Relaxed crystal structures

Fe7CdN2 (P4/mmm), relaxed in r2SCAN:
{"group": "P4/mmm", "cell": {"a": 3.935, "c": 7.427}, "sites": [["Fe", "1a", 0, 0, 0], ["Fe", "1b", 0, 0, 0.5], ["Fe", "1c", 0.5, 0.5, 0], ["Fe", "4i", 0, 0.5, 0.2225], ["Cd", "1d", 0.5, 0.5, 0.5], ["N", "2g", 0, 0, 0.2507]]}

Fe6GaAl (P4/mmm), relaxed in r2SCAN:
{"group": "P4/mmm", "cell": {"a": 3.656, "c": 7.224}, "sites": [["Al", "1a", 0, 0, 0], ["Ga", "1b", 0, 0, 0.5], ["Fe", "1c", 0.5, 0.5, 0], ["Fe", "1d", 0.5, 0.5, 0.5], ["Fe", "4i", 0, 0.5, 0.2498]]}

Fe6GaAl (P4/mmm), relaxed in PBE:
{"group": "P4/mmm", "cell": {"a": 3.652, "c": 7.311}, "sites": [["Al", "1a", 0, 0, 0], ["Ga", "1b", 0, 0, 0.5], ["Fe", "1c", 0.5, 0.5, 0], ["Fe", "1d", 0.5, 0.5, 0.5], ["Fe", "4i", 0, 0.5, 0.2496]]}

Fe6GaGe (P4/mmm), relaxed in r2SCAN:
{"group": "P4/mmm", "cell": {"a": 3.649, "c": 7.276}, "sites": [["Ge", "1a", 0, 0, 0], ["Ga", "1b", 0, 0, 0.5], ["Fe", "1c", 0.5, 0.5, 0], ["Fe", "1d", 0.5, 0.5, 0.5], ["Fe", "4i", 0, 0.5, 0.2497]]}

Fe3Pd (P4/mmm), relaxed in r2SCAN:
{"group": "P4/mmm", "cell": {"a": 4.098, "c": 3.075}, "sites": [["Pd", "1a", 0, 0, 0], ["Fe", "1c", 0.5, 0.5, 0], ["Fe", "2e", 0, 0.5, 0.5]]}

Fe7Rh (P4/mmm), relaxed in r2SCAN:
{"group": "P4/mmm", "cell": {"a": 4.086, "c": 5.841}, "sites": [["Rh", "1a", 0, 0, 0], ["Fe", "1b", 0, 0, 0.5], ["Fe", "1c", 0.5, 0.5, 0], ["Fe", "1d", 0.5, 0.5, 0.5], ["Fe", "4i", 0, 0.5, 0.255]]}

Fe3Zn (P4/mmm), relaxed in r2SCAN:
{"group": "P4/mmm", "cell": {"a": 3.693, "c": 3.548}, "sites": [["Zn", "1a", 0, 0, 0], ["Fe", "1c", 0.5, 0.5, 0], ["Fe", "2e", 0, 0.5, 0.5]]}

Fe2RhPd (P4/mmm), relaxed in r2SCAN:
{"group": "P4/mmm", "cell": {"a": 4.003, "c": 3.402}, "sites": [["Rh", "1a", 0, 0, 0], ["Pd", "1c", 0.5, 0.5, 0], ["Fe", "2e", 0, 0.5, 0.5]]}

Fe3Rh (Pm-3m), relaxed in r2SCAN:
{"group": "Pm-3m", "cell": {"a": 5.854}, "sites": [["Rh", "1a", 0, 0, 0], ["Rh", "3d", 0.5, 0, 0], ["Fe", "3c", 0, 0.5, 0.5], ["Fe", "1b", 0.5, 0.5, 0.5], ["Fe", "8g", 0.255, 0.255, 0.255]]}
